Relaxed structures from a DFT study of interstitial N in HfZrO4 (P21)

They can include metastable forms and reference structures, such as a clean host or a free molecule. Learned potentials proposed many of the starting structures, and made any amorphous part.

A periodic cell (Hf16NO64Zr16, charge +2, atomic moments summing to 0.8 μB), relaxed in r2SCAN:
97
Lattice="-0.0046 0 10.5321 10.0993 0 5.2652 -0.0023 10.1551 5.266" pbc="T T T"
O 2.163 0.668 1.904
Zr 1.179 2.501 2.46
O 2.872 3.239 3.337
O 0.189 6.298 3.844
O 0.162 1.241 3.855
O 5.199 1.252 3.884
O 0.164 3.763 4.012
O 2.833 0.7 4.554
O 7.865 0.698 4.562
O 2.832 5.802 4.632
Hf 3.838 2.509 5.102
Hf 1.119 4.979 5.31
O 2.089 3.165 5.895
O 7.235 3.276 5.975
O 2.209 8.312 6.014
O 9.912 1.228 6.453
O 4.826 1.256 6.477
O 4.863 6.382 6.529
O 4.861 3.808 6.715
O 2.134 0.731 7.182
O 7.202 0.7 7.179
O 7.16 5.764 7.229
O 2.315 5.531 7.265
Zr 0.966 2.452 7.643
Zr 6.226 2.498 7.72
Zr 6.277 7.686 7.728
Zr 1.149 7.689 7.777
N 1.775 4.524 7.995
Zr 8.903 5.059 8.038
Zr 3.853 10.12 8.083
Zr 4.248 5.199 8.17
O 2.727 3.628 8.44
O 7.902 3.227 8.599
O 2.919 8.249 8.617
O 7.982 8.243 8.646
O 0.135 1.208 9.115
O 5.193 1.279 9.144
O 0.239 6.322 9.142
O 5.439 6.401 9.266
O 0.217 8.867 9.324
O 5.239 8.884 9.331
O 0.078 3.74 9.421
O 5.197 3.8 9.37
O 7.876 0.702 9.813
O 2.807 0.835 9.795
O 2.955 5.818 9.847
O 7.993 5.704 9.908
Hf 8.856 2.512 10.32
Hf 8.946 7.546 10.406
Hf 3.894 7.608 10.421
Hf 3.931 2.487 10.487
Hf 1.202 5.049 10.712
Hf 1.17 10.135 10.708
Hf 6.201 10.124 10.71
Hf 6.29 5.05 10.797
O 7.166 3.172 11.223
O 2.219 3.262 11.181
O 7.259 8.317 11.247
O 2.217 8.363 11.259
O 9.836 1.224 11.72
O 4.838 1.25 11.761
O 9.758 3.758 11.843
O 4.877 6.328 11.798
O 10.067 6.3 11.764
O 9.907 8.859 11.945
O 4.871 3.788 11.995
O 4.875 8.873 11.957
O 7.165 0.626 12.487
O 2.17 5.773 12.455
O 7.254 5.763 12.49
Zr 1.176 7.598 13.01
Zr 6.24 7.613 13.025
Zr 6.23 2.502 13.058
Zr 8.899 10.139 13.325
Zr 3.842 10.154 13.329
Zr 8.94 5.039 13.38
Zr 3.871 5.07 13.362
O 7.918 3.216 13.879
O 2.871 8.342 13.916
O 7.966 8.291 13.887
O 5.23 6.339 14.446
O 5.216 3.794 14.641
O 0.195 8.832 14.626
O 5.247 8.889 14.593
O 7.911 5.799 15.12
Hf 3.878 7.624 15.634
Hf 8.94 7.59 15.639
Hf 8.88 2.483 15.667
Hf 6.228 5.063 15.967
Hf 1.17 10.129 15.95
Hf 6.22 10.138 15.97
O 7.269 8.344 16.508
O 9.909 6.315 16.994
O 9.934 3.777 17.223
O 4.864 8.89 17.184
O 9.921 8.853 17.205
Zr 8.877 10.087 18.618

A periodic cell (Hf16NO64Zr16, charge +3), relaxed in HSE06:
97
Lattice="-0.0046 0 10.5321 10.0993 0 5.2652 -0.0023 10.1551 5.266" pbc="T T T"
O 2.227 0.865 1.857
Zr 1.143 2.546 2.55
O 2.89 3.256 3.31
O 0.206 1.283 3.839
O 5.224 1.256 3.818
O 0.213 6.354 3.838
O 0.198 3.825 4.073
O 2.864 0.713 4.531
O 7.903 0.729 4.525
O 2.887 5.815 4.521
Hf 3.88 2.501 5.08
Hf 6.229 0.012 5.42
Hf 1.204 5.081 5.442
O 7.235 3.247 5.952
O 2.24 3.297 5.981
O 2.225 8.406 5.999
O 4.871 1.271 6.463
O 9.949 1.305 6.47
O 4.865 6.328 6.461
O 4.902 3.797 6.656
O 2.182 0.707 7.165
O 7.244 0.727 7.159
O 7.166 5.747 7.237
O 2.199 5.805 7.275
Zr 1.211 2.524 7.716
Zr 6.287 2.532 7.705
Zr 1.186 7.654 7.704
Zr 6.209 7.592 7.758
Zr 8.922 0.013 8.046
Zr 3.924 4.995 7.959
Zr 3.864 10.152 8.027
Zr 3.858 0.006 8.055
Zr 8.88 5.096 8.12
O 7.963 3.244 8.601
O 2.9 3.259 8.623
O 7.931 8.328 8.591
O 2.861 8.311 8.664
O 0.186 1.265 9.108
O 5.253 1.271 9.1
O 5.064 6.336 9.145
O 0.151 6.381 9.082
O 0.132 3.772 9.29
O 5.281 3.807 9.3
O 0.184 8.906 9.297
O 5.252 8.893 9.315
O 7.932 0.719 9.812
O 2.852 0.798 9.794
O 7.882 5.847 9.823
Hf 4.013 2.474 10.295
O 2.745 5.673 10.285
Hf 8.937 2.53 10.375
Hf 8.914 7.636 10.357
Hf 3.922 7.718 10.411
Hf 0.684 5.138 10.614
Hf 1.183 0.027 10.692
Hf 6.226 5.073 10.72
Hf 1.184 10.139 10.687
O 7.309 3.324 11.24
O 2.314 3.687 11.188
O 7.233 8.365 11.239
O 2.166 8.301 11.274
N 2.889 4.943 11.465
O 4.898 1.222 11.699
O 9.945 1.28 11.724
O 9.935 6.36 11.715
O 4.861 6.379 11.782
O 9.965 3.814 11.942
O 4.851 8.91 11.917
O 9.922 8.913 11.915
O 4.984 3.738 11.952
O 7.253 0.711 12.409
O 2.032 5.546 12.409
O 7.214 5.824 12.458
Zr 6.275 2.484 12.98
Zr 6.221 7.647 12.988
Zr 1.111 7.722 13.041
Zr 8.876 5.057 13.245
Zr 8.917 0.013 13.312
Zr 4.02 5.025 13.42
O 7.915 3.253 13.855
O 2.852 8.331 13.872
O 7.907 8.357 13.876
O 5.314 6.347 14.421
O 5.246 3.807 14.592
O 0.192 8.902 14.567
O 5.211 8.889 14.569
O 8.017 5.752 15.132
Hf 8.875 2.48 15.601
Hf 3.883 7.613 15.63
Hf 8.877 7.686 15.602
Hf 6.276 5.082 15.973
Hf 6.251 10.109 15.951
O 7.204 8.309 16.507
O 9.789 6.43 17.069
O 9.882 3.819 17.188
O 4.868 8.859 17.221
O 9.904 8.925 17.188

A periodic cell (Hf16NO64Zr16, charge +2, net moment 1 μB), relaxed in HSE06:
97
Lattice="-0.0046 0 10.5321 10.0993 0 5.2652 -0.0023 10.1551 5.266" pbc="T T T"
O 2.125 0.004 2.138
Zr 1.063 2.828 2.53
N 2.24 1.046 2.899
O 2.828 3.384 3.428
O 5.194 1.267 3.909
O 0.125 1.362 3.893
O 0.192 6.39 3.856
O 0.134 3.908 4.063
O 2.655 0.713 4.158
O 2.872 5.826 4.54
O 7.939 0.717 4.577
Hf 3.925 2.651 5.128
Hf 6.251 0.02 5.487
Hf 1.199 5.121 5.452
O 7.21 3.244 5.947
O 2.158 8.267 5.888
O 2.182 3.272 5.966
O 4.876 6.319 6.447
O 4.819 1.276 6.457
O 10.08 1.33 6.502
O 4.851 3.814 6.654
O 2.19 0.75 7.068
O 7.246 0.763 7.188
O 2.173 5.789 7.195
O 7.222 5.763 7.15
Zr 1.173 2.566 7.723
Zr 6.231 2.569 7.741
Zr 6.312 7.525 7.703
Zr 1.239 7.657 7.701
Zr 8.942 0.037 8.05
Zr 4.219 9.947 8.028
Zr 3.863 0.003 8.053
Zr 3.871 5.102 8.072
Zr 8.902 5.16 8.082
O 2.859 3.254 8.618
O 7.912 3.297 8.611
O 3.054 8.155 8.568
O 7.96 8.295 8.579
O 0.175 1.266 9.1
O 5.212 1.27 9.111
O 5.26 6.326 9.121
O 0.212 6.369 9.097
O 0.179 3.814 9.311
O 5.224 3.806 9.312
O 0.213 8.928 9.276
O 5.341 8.865 9.321
O 7.909 0.746 9.828
O 7.895 5.828 9.82
O 2.822 0.729 9.865
O 2.886 5.761 9.856
Hf 3.846 2.547 10.36
Hf 8.888 2.575 10.367
Hf 3.871 7.569 10.374
Hf 8.92 7.622 10.373
Hf 1.154 5.102 10.665
Hf 6.213 5.066 10.698
Hf 1.015 10.141 10.779
O 2.188 8.395 11.193
O 7.239 8.367 11.24
O 7.199 3.247 11.253
O 2.162 3.262 11.299
O 4.803 1.213 11.746
O 4.875 6.337 11.74
O 9.928 6.376 11.745
O 9.826 1.288 11.783
O 4.843 3.783 11.942
O 9.916 3.824 11.926
O 4.87 8.898 11.932
O 9.895 8.917 11.898
O 2.145 5.804 12.443
O 7.238 5.802 12.435
O 7.122 0.666 12.492
Zr 6.218 2.541 12.998
Zr 1.181 7.619 12.976
Zr 6.246 7.622 12.985
Zr 8.86 0.012 13.331
Zr 3.856 5.095 13.309
Zr 8.931 5.096 13.31
O 2.867 8.358 13.837
O 7.918 3.247 13.869
O 7.933 8.381 13.852
O 5.239 6.345 14.36
O 0.16 8.903 14.542
O 5.237 3.822 14.566
O 5.229 8.891 14.556
O 7.921 5.824 15.061
Hf 8.922 2.544 15.62
Hf 3.875 7.581 15.585
Hf 8.928 7.615 15.571
Hf 6.241 5.075 15.926
Hf 1.104 10.109 15.861
Hf 6.241 10.138 15.91
O 7.274 8.338 16.476
O 9.914 6.399 16.989
O 4.953 8.795 17.141
O 9.819 3.901 17.164
O 9.901 8.914 17.182

A periodic cell (Hf16NO64Zr16, charge +1), relaxed in HSE06:
97
Lattice="-0.0046 0 10.5321 10.0993 0 5.2652 -0.0023 10.1551 5.266" pbc="T T T"
Zr 1.09 2.774 2.556
N 2.463 1.107 2.827
O 2.812 3.434 3.449
O 0.186 6.386 3.848
O 0.13 1.35 3.878
O 5.208 1.283 3.892
O 0.135 3.892 4.07
O 2.653 0.759 4.248
O 7.939 0.719 4.576
O 2.876 5.842 4.551
Hf 3.911 2.629 5.103
Hf 1.202 5.119 5.449
Hf 1.039 0.001 5.476
Hf 6.233 0.019 5.454
O 7.215 3.252 5.947
O 2.129 8.235 5.874
O 2.182 3.272 5.975
O 4.819 1.272 6.447
O 10.06 1.316 6.499
O 4.867 6.327 6.458
O 4.852 3.812 6.656
O 2.181 0.739 7.089
O 7.242 0.751 7.179
O 2.162 5.77 7.204
O 7.215 5.778 7.164
O 2.063 10.113 7.409
Zr 1.176 2.563 7.723
Zr 6.228 2.56 7.73
Zr 6.279 7.561 7.707
Zr 1.23 7.668 7.705
Zr 3.862 0.008 8.047
Zr 8.945 0.036 8.042
Zr 4.104 9.983 8.005
Zr 3.866 5.1 8.075
Zr 8.901 5.144 8.074
O 2.865 3.241 8.619
O 7.91 3.286 8.603
O 3.04 8.109 8.563
O 7.947 8.3 8.583
O 0.178 1.27 9.104
O 5.208 1.273 9.092
O 5.264 6.33 9.124
O 0.211 6.369 9.104
O 0.186 3.815 9.316
O 5.229 3.805 9.317
O 0.193 8.918 9.286
O 5.299 8.88 9.318
O 7.909 0.748 9.817
O 7.903 5.814 9.826
O 2.832 0.72 9.882
O 2.897 5.741 9.868
Hf 3.855 2.548 10.37
Hf 8.889 2.572 10.365
Hf 3.875 7.579 10.37
Hf 8.917 7.62 10.37
Hf 1.162 5.092 10.681
Hf 6.216 5.071 10.7
O 7.206 3.257 11.246
O 2.185 8.391 11.185
O 7.221 8.354 11.225
O 2.168 3.254 11.303
O 4.859 1.229 11.707
O 4.873 6.343 11.743
O 9.924 6.368 11.745
O 9.842 1.288 11.768
O 9.916 3.823 11.933
O 4.865 8.904 11.928
O 9.861 8.902 11.889
O 4.844 3.791 11.952
O 2.151 5.816 12.445
O 7.234 5.8 12.445
O 7.158 0.673 12.479
Zr 6.219 2.533 12.998
Zr 1.177 7.627 12.973
Zr 6.244 7.632 12.98
Zr 8.877 0.012 13.331
Zr 3.86 5.109 13.322
Zr 8.931 5.095 13.314
O 2.871 8.357 13.834
O 7.924 3.243 13.868
O 7.929 8.369 13.853
O 5.24 6.359 14.372
O 0.165 8.902 14.548
O 5.236 8.899 14.541
O 5.235 3.828 14.57
O 7.922 5.817 15.072
Hf 8.929 2.543 15.624
Hf 3.879 7.6 15.589
Hf 8.925 7.615 15.583
Hf 6.234 5.08 15.939
Hf 1.117 10.103 15.896
Hf 6.24 10.142 15.91
O 7.261 8.334 16.479
O 9.91 6.388 16.994
O 4.923 8.817 17.121
O 9.837 3.881 17.176
O 9.902 8.912 17.184

A periodic cell (Hf16NO64Zr16, net moment 1 μB), relaxed in HSE06:
97
Lattice="-0.0046 0 10.5321 10.0993 0 5.2652 -0.0023 10.1551 5.266" pbc="T T T"
O 2.086 0.554 2.037
Zr 1.121 2.498 2.585
Zr 3.872 0.01 2.811
O 2.869 3.266 3.261
O 0.162 1.283 3.903
O 5.241 1.29 3.859
O 0.185 6.375 3.855
O 0.181 3.828 4.085
O 2.871 5.805 4.542
O 2.857 0.779 4.571
O 7.927 0.792 4.564
Hf 3.886 2.561 5.092
Hf 6.244 0.024 5.428
Hf 1.182 5.11 5.439
Hf 1.178 0.024 5.456
O 2.191 3.291 5.946
O 2.175 8.322 5.945
O 7.296 3.325 5.983
O 4.876 1.299 6.458
O 9.87 1.297 6.53
O 4.86 6.361 6.472
O 4.887 3.831 6.668
O 2.174 0.728 7.207
O 7.217 0.733 7.185
O 2.171 5.801 7.182
O 7.21 5.801 7.21
Zr 1.202 2.579 7.731
Zr 6.261 2.575 7.705
Zr 1.204 7.669 7.721
Zr 6.228 7.625 7.752
Zr 8.904 0.018 8.061
Zr 3.861 5.085 8.073
Zr 8.918 5.1 8.073
O 2.939 3.195 8.552
O 7.97 3.25 8.596
O 2.893 8.368 8.604
O 7.927 8.371 8.614
O 5.294 1.268 9.091
O 0.128 6.438 9.097
O 5.216 6.358 9.124
O 0.223 1.323 9.158
O 5.293 3.828 9.297
O 0.226 3.893 9.345
O 0.18 8.93 9.325
O 5.241 8.907 9.325
O 2.782 5.964 9.738
O 2.962 0.59 9.831
O 7.923 0.731 9.846
O 7.914 5.828 9.821
Hf 4.008 2.442 10.306
Hf 8.92 2.556 10.395
Hf 3.861 7.64 10.351
Hf 8.931 7.642 10.366
Hf 1.204 0.032 10.733
Hf 6.227 5.085 10.707
Hf 1.075 5.322 10.669
N 2.538 3.812 10.978
O 2.115 2.551 11.204
O 7.262 3.292 11.247
O 2.172 8.387 11.232
O 7.247 8.375 11.237
O 4.847 6.35 11.723
O 9.915 6.378 11.738
O 4.889 1.259 11.759
O 9.924 1.315 11.772
O 4.877 8.898 11.934
O 9.917 8.909 11.941
O 4.961 3.813 11.99
O 9.93 3.845 11.959
O 7.229 5.83 12.447
O 2.155 5.91 12.443
O 7.246 0.735 12.46
Zr 6.262 2.555 13.033
Zr 6.22 7.635 12.99
Zr 1.173 7.681 13.024
Zr 3.848 5.103 13.291
Zr 8.914 5.118 13.319
Zr 3.876 10.153 13.312
Zr 8.932 0.047 13.358
O 7.958 3.292 13.886
O 2.898 8.324 13.851
O 7.904 8.371 13.871
O 5.222 6.355 14.362
O 5.232 3.827 14.601
O 0.192 8.932 14.607
O 5.254 8.886 14.584
O 7.904 5.853 15.092
Hf 8.98 2.59 15.643
Hf 3.876 7.625 15.615
Hf 8.888 7.689 15.616
Hf 6.222 5.102 15.964
Hf 6.239 10.141 15.979
O 7.217 8.357 16.519
O 9.827 6.442 17.042
O 10.044 3.868 17.217
O 4.863 8.889 17.218
O 9.909 8.947 17.218

A periodic cell (Hf16NO64Zr16, charge -1), relaxed in HSE06:
97
Lattice="-0.0046 0 10.5321 10.0993 0 5.2652 -0.0023 10.1551 5.266" pbc="T T T"
O 2.014 0.381 2.09
Zr 1.157 2.457 2.544
O 2.874 3.254 3.33
O 0.181 6.372 3.847
O 0.158 1.261 3.912
O 5.229 1.267 3.86
O 0.166 3.833 4.088
O 2.868 5.775 4.544
O 2.858 0.751 4.568
O 7.91 0.761 4.561
Hf 3.881 2.544 5.093
Hf 1.17 0.015 5.445
Hf 6.238 0 5.43
Hf 1.184 5.091 5.439
O 2.156 8.271 5.919
O 2.184 3.267 5.964
O 7.272 3.283 5.982
O 4.861 1.271 6.467
O 4.863 6.336 6.455
O 9.782 1.256 6.552
O 4.876 3.807 6.665
O 2.161 0.701 7.214
O 7.179 0.685 7.207
O 2.167 5.774 7.194
O 7.212 5.778 7.198
Zr 6.241 2.546 7.726
Zr 1.195 2.561 7.74
Zr 6.232 7.604 7.734
Zr 1.202 7.669 7.697
Zr 8.901 0 8.061
Zr 3.864 5.067 8.07
Zr 8.922 5.08 8.069
Zr 3.862 10.124 8.075
O 2.926 3.181 8.573
O 7.953 3.231 8.596
O 2.916 8.294 8.594
O 7.933 8.344 8.601
O 0.191 1.305 9.149
O 5.266 1.251 9.11
O 5.221 6.347 9.107
O 0.151 6.405 9.096
O 5.277 3.822 9.291
O 0.228 3.858 9.337
O 0.181 8.904 9.314
O 5.24 8.888 9.314
O 2.989 0.476 9.831
O 7.911 0.714 9.841
O 7.912 5.809 9.818
O 2.823 5.888 9.772
Hf 3.918 2.415 10.334
Hf 8.925 2.54 10.382
Hf 3.864 7.611 10.352
Hf 8.939 7.633 10.359
Hf 1.199 0.077 10.737
Hf 6.23 5.052 10.693
Hf 1.107 5.249 10.667
O 2.448 3.763 11.144
O 7.26 3.266 11.246
O 7.237 8.342 11.222
O 2.172 8.377 11.213
N 2.13 2.369 11.292
O 4.857 6.316 11.708
O 9.911 6.357 11.734
O 4.881 1.221 11.769
O 9.913 1.297 11.773
O 4.874 8.864 11.924
O 9.896 8.887 11.916
O 4.945 3.781 11.978
O 9.928 3.826 11.961
O 7.232 5.793 12.447
O 2.157 5.912 12.445
O 7.236 0.705 12.456
Zr 6.255 2.528 13.028
Zr 6.222 7.597 12.984
Zr 1.171 7.669 13.009
Zr 3.818 5.052 13.271
Zr 8.919 5.096 13.322
Zr 3.877 10.123 13.307
Zr 8.924 0.027 13.353
O 2.913 8.273 13.819
O 7.955 3.266 13.886
O 7.915 8.321 13.857
O 5.212 6.319 14.345
O 5.245 3.793 14.595
O 0.201 8.931 14.595
O 5.269 8.853 14.567
O 7.907 5.82 15.091
Hf 3.863 7.601 15.595
Hf 8.902 7.651 15.61
Hf 8.975 2.569 15.658
Hf 6.219 5.071 15.952
Hf 6.223 10.126 15.967
O 7.222 8.333 16.503
O 9.846 6.408 17.028
O 10.002 3.844 17.204
O 4.857 8.86 17.203
O 9.902 8.929 17.201

A periodic cell (Hf16NO64Zr16, charge -3), relaxed in HSE06:
97
Lattice="-0.0046 0 10.5321 10.0993 0 5.2652 -0.0023 10.1551 5.266" pbc="T T T"
Zr 1.293 2.611 2.366
O 2.848 3.405 3.417
O 5.172 1.289 3.784
O 0.192 6.413 3.847
O 0.214 1.371 3.859
O 0.165 3.906 4.095
O 2.834 0.779 4.523
O 7.898 0.8 4.555
O 2.905 5.833 4.571
Hf 3.897 2.56 5.065
Hf 6.235 0.014 5.4
Hf 1.144 0.051 5.404
Hf 1.228 5.109 5.45
O 2.172 8.208 5.862
O 2.216 3.285 5.979
O 7.257 3.299 5.987
O 4.89 1.289 6.422
O 9.945 1.314 6.492
O 4.879 6.378 6.484
O 4.882 3.821 6.71
O 2.174 0.75 7.132
O 7.261 0.712 7.182
O 2.188 5.744 7.223
O 7.234 5.842 7.201
Zr 1.202 2.574 7.742
Zr 1.19 7.68 7.723
Zr 6.181 7.683 7.75
O 1.518 9.712 7.702
Zr 6.237 2.538 7.764
Zr 3.868 0.013 8.007
Zr 3.617 10.114 8.003
Zr 9.025 0.031 8.052
Zr 3.877 5.066 8.13
Zr 8.927 5.119 8.084
O 7.932 3.292 8.6
O 3.031 8.104 8.572
O 7.926 8.366 8.605
O 2.876 3.228 8.652
O 5.203 1.256 9.043
O 0.164 1.368 9.11
O 5.271 6.347 9.133
O 0.164 6.423 9.118
O 0.204 3.891 9.341
O 5.254 8.908 9.307
O 5.257 3.803 9.354
O 0.046 8.916 9.437
O 2.824 0.618 9.684
O 7.937 0.801 9.783
O 2.879 5.836 9.844
O 7.92 5.806 9.835
Hf 8.965 2.596 10.35
Hf 8.929 7.642 10.335
Hf 3.9 7.621 10.364
Hf 3.712 2.369 10.498
Hf 6.289 0.018 10.638
Hf 6.225 5.042 10.707
Hf 1.162 5.208 10.706
O 2.25 3.61 11.25
O 7.185 8.332 11.189
O 2.185 8.405 11.182
O 7.31 3.326 11.263
O 5.144 1.358 11.588
O 9.92 1.316 11.729
O 4.877 6.343 11.736
O 9.947 6.361 11.731
O 9.726 8.842 11.851
O 4.871 8.901 11.91
N 2.645 1.333 12.028
O 4.92 3.821 12.035
O 9.955 3.839 11.968
O 7.305 0.702 12.448
O 7.254 5.836 12.462
O 2.179 5.927 12.475
Zr 6.255 2.508 13.001
Zr 6.251 7.647 12.97
Zr 1.185 7.704 13.02
Zr 3.865 5.115 13.314
Zr 8.938 5.112 13.319
Zr 8.973 0.051 13.36
O 2.94 8.312 13.81
O 7.953 3.293 13.88
O 7.892 8.361 13.882
O 5.255 6.361 14.376
O 5.267 8.902 14.547
O 5.257 3.827 14.629
O 0.217 8.955 14.595
O 7.914 5.81 15.104
Hf 8.95 2.59 15.626
Hf 3.922 7.628 15.595
Hf 8.868 7.627 15.657
Hf 6.231 5.086 15.997
Hf 1.275 10.117 16.188
O 7.202 8.354 16.519
O 9.889 6.421 17.038
O 9.924 3.869 17.196
O 4.819 8.947 17.161
O 9.919 8.943 17.241

A periodic cell (Hf16NO64Zr16, charge -2, net moment 1 μB), relaxed in HSE06:
97
Lattice="-0.0046 0 10.5321 10.0993 0 5.2652 -0.0023 10.1551 5.266" pbc="T T T"
Zr 1.199 2.655 2.433
O 2.838 3.392 3.406
O 5.19 1.284 3.804
O 0.192 6.412 3.848
O 0.198 1.376 3.871
O 0.164 3.901 4.085
O 2.857 0.766 4.55
O 7.904 0.79 4.55
O 2.895 5.839 4.566
Hf 3.884 2.557 5.072
Hf 1.159 0.05 5.409
Hf 6.235 0.017 5.408
Hf 1.216 5.122 5.452
O 2.171 8.248 5.856
O 2.208 3.3 5.982
O 7.255 3.299 5.978
O 4.886 1.293 6.436
O 9.928 1.332 6.495
O 4.878 6.374 6.476
O 4.889 3.828 6.712
O 2.172 0.75 7.146
O 7.254 0.723 7.18
O 2.186 5.79 7.213
O 7.232 5.84 7.192
Zr 6.243 2.543 7.749
Zr 1.193 2.573 7.738
Zr 1.204 7.722 7.707
Zr 6.204 7.668 7.74
O 1.586 9.838 7.663
Zr 3.871 0.02 8.017
Zr 9.004 0.044 8.048
Zr 3.71 10.108 8.029
Zr 3.869 5.091 8.102
Zr 8.916 5.141 8.083
O 2.879 3.248 8.624
O 7.922 3.305 8.607
O 3.026 8.128 8.583
O 7.935 8.364 8.598
O 0.175 1.348 9.123
O 5.22 1.271 9.059
O 5.274 6.341 9.127
O 0.188 6.427 9.111
O 0.197 3.882 9.333
O 5.263 8.902 9.309
O 5.216 3.793 9.379
O 0.095 8.923 9.389
O 2.848 0.686 9.707
O 7.931 0.794 9.792
O 2.891 5.817 9.849
O 7.919 5.817 9.837
Hf 8.933 7.652 10.34
Hf 3.789 2.46 10.425
Hf 8.947 2.594 10.361
Hf 3.903 7.616 10.372
Hf 6.272 0.02 10.656
Hf 6.228 5.061 10.71
Hf 1.172 5.184 10.697
O 2.222 3.505 11.235
O 7.199 8.341 11.197
O 2.19 8.396 11.189
O 7.275 3.31 11.255
O 5.043 1.319 11.633
O 9.917 1.319 11.737
O 4.879 6.345 11.742
O 9.943 6.381 11.736
O 9.761 8.871 11.848
O 4.876 8.904 11.916
O 4.891 3.811 12.009
O 9.943 3.847 11.96
N 2.557 1.273 12.138
O 7.28 0.718 12.445
O 7.248 5.828 12.459
O 2.177 5.892 12.467
Zr 6.243 2.52 13.001
Zr 6.254 7.65 12.976
Zr 1.186 7.694 13.006
Zr 8.962 0.048 13.347
Zr 3.865 5.11 13.324
Zr 8.944 5.127 13.325
O 2.929 8.328 13.815
O 7.942 3.293 13.872
O 7.909 8.368 13.872
O 5.254 6.364 14.378
O 5.245 3.826 14.619
O 5.263 8.909 14.554
O 0.215 8.953 14.578
O 7.922 5.823 15.098
Hf 8.939 2.586 15.617
Hf 3.916 7.63 15.596
Hf 8.895 7.64 15.639
Hf 6.232 5.09 15.983
Hf 1.249 10.151 16.115
O 7.219 8.363 16.509
O 9.901 6.42 17.024
O 9.912 3.885 17.202
O 4.837 8.924 17.171
O 9.923 8.944 17.219

A periodic cell (Hf16NO64Zr16, charge +3), relaxed in DD-RSH-CAM:
97
Lattice="-0.0046 0 10.5321 10.0993 0 5.2652 -0.0023 10.1551 5.266" pbc="T T T"
O 2.247 0.891 1.839
Zr 1.141 2.533 2.56
O 2.87 3.269 3.323
O 0.185 1.27 3.819
O 5.202 1.251 3.793
O 0.194 6.343 3.822
O 0.187 3.815 4.09
O 2.84 0.728 4.51
O 7.879 0.749 4.498
Hf 3.869 2.487 5.079
Hf 6.234 0 5.413
Hf 1.209 5.067 5.444
O 2.257 3.316 5.998
O 7.257 3.272 5.972
O 2.244 8.428 6.02
O 4.889 1.262 6.44
O 4.877 6.324 6.45
O 9.957 1.299 6.454
O 4.92 3.787 6.677
O 2.205 0.73 7.146
O 7.265 0.751 7.137
O 7.186 5.773 7.219
O 2.217 5.83 7.267
Zr 1.214 2.509 7.717
Zr 6.292 2.522 7.708
Zr 1.187 7.645 7.703
Zr 6.21 7.585 7.766
Zr 3.922 4.984 7.955
Zr 3.855 10.14 8.024
Zr 8.874 5.085 8.114
O 2.881 3.275 8.631
O 7.944 3.267 8.615
O 7.913 8.351 8.609
O 2.84 8.326 8.679
O 0.168 1.252 9.089
O 5.23 1.265 9.076
O 5.053 6.334 9.126
O 0.15 6.362 9.074
O 0.108 3.759 9.305
O 5.266 3.801 9.319
O 0.165 8.892 9.314
O 5.241 8.89 9.326
O 7.907 0.743 9.788
O 2.831 0.806 9.774
O 7.867 5.859 9.808
Hf 4.005 2.455 10.288
O 2.757 5.675 10.291
Hf 8.929 2.519 10.375
Hf 8.909 7.62 10.362
Hf 3.926 7.709 10.415
Hf 0.702 5.125 10.613
Hf 1.185 0.018 10.691
Hf 6.236 5.059 10.723
Hf 1.189 10.124 10.688
O 2.341 3.71 11.188
O 7.329 3.343 11.261
O 2.183 8.314 11.294
O 7.251 8.384 11.257
N 2.899 4.943 11.465
O 4.911 1.214 11.68
O 9.96 1.273 11.703
O 9.952 6.354 11.703
O 4.89 6.378 11.768
O 4.862 8.9 11.929
O 9.934 8.909 11.93
O 4.995 3.735 11.969
O 9.982 3.806 11.962
O 7.274 0.736 12.388
O 2.066 5.541 12.4
O 7.235 5.849 12.442
Zr 6.276 2.475 12.985
Zr 6.227 7.637 12.991
Zr 1.11 7.717 13.052
Zr 8.87 5.043 13.242
Zr 8.91 0 13.305
Zr 3.85 10.15 13.314
Zr 8.91 10.153 13.307
Zr 4.017 5.013 13.418
O 7.891 3.278 13.87
O 2.834 8.357 13.89
O 7.888 8.379 13.892
O 5.3 6.342 14.406
O 5.221 3.804 14.613
O 0.183 8.889 14.581
O 5.198 8.884 14.58
O 2.865 5.833 15.046
O 7.989 5.778 15.109
Hf 8.868 2.469 15.604
Hf 3.878 7.605 15.636
Hf 8.865 7.669 15.605
Hf 6.255 10.099 15.945
Hf 6.275 5.077 15.97
O 7.221 8.331 16.531
O 9.805 6.423 17.056
O 9.908 3.815 17.21
O 4.88 8.852 17.237
O 9.92 8.918 17.211
